Crystal record: CsKTe (P4/nmm)

This crystal was built from CsKS (P4/nmm; itself a constructed crystal) by replacing S by Te.

Method
Structure relaxed by HSE06 in the program VASP. Also run on that structure: r2SCAN+D3(BJ) (GPAW). Relaxed separately: r2SCAN (VASP) and the machine-learned potential PET-OMAD-S+D3(BJ).

Computing times, on virtual CPUs of a shared Intel Xeon server
Method | k-points | One run
HSE06 (VASP) | 5×5×3 | not given
r2SCAN (VASP) | 5×5×3 | not given
r2SCAN+D3(BJ) (GPAW) | 5×5×3 | 2.1 min on 2 CPUs
MVS (VASP) | 5×5×3 | not given
DSH (VASP) | 3×3×2 | not given
PET-OMAD-S+D3(BJ) | n/a | under 1 s on 1 CPU
One run is the wall time to compute the 6-atom cell from scratch, at fixed geometry with those k-points, plus any analysis of its bands, orbitals and charges, which differs between methods. One run of DSH (VASP) leaves out the run for its permittivity.

Spin-orbit coupling is left out of the properties listed below, though the crystal holds Te.

Structure
The crystal is tetragonal (P4/nmm). Its primitive cell in POSCAR format:
CsKTe
1.0
5.5897 0 0
0 5.5897 0
0 0 9.2297
Te K Cs
2 2 2
Direct
0.5 0 0.772
0 0.5 0.228
0 0 0
0.5 0.5 0
0.5 0 0.3586
0 0.5 0.6414

Properties
Property | Method and value
Band gap (eV) | HSE06 gives 2.73, r2SCAN gives 2.48, r2SCAN+D3(BJ) gives 2.47
Formation energy (eV/atom) | HSE06 gives −1.144, r2SCAN gives −1.245, PET-OMAD-S+D3(BJ) gives −1.058
Volume per atom (Å³) | HSE06 gives 48.06, r2SCAN gives 47.89, PET-OMAD-S+D3(BJ) gives 42.13
Bulk modulus (GPa) | PET-OMAD-S+D3(BJ) gives 16
Harmonic-mean electron mass (m_e) | r2SCAN gives 0.279
Harmonic-mean hole mass (m_e) | r2SCAN gives 1.60
Shear modulus (GPa) | PET-OMAD-S+D3(BJ) gives 6

In HSE06 the gap is direct; the valence edge is mainly Te p; the conduction edge is mainly Te s and Cs s. The hybrid DSH in the program VASP disagrees on the band gap, giving 3.63 eV. Local-orbital LDA in the program PySCF disagrees on the band gap, giving 1.70 eV.

Stability
At 0 K, PBEsol in the program Quantum ESPRESSO finds no imaginary vibration at the zone centre.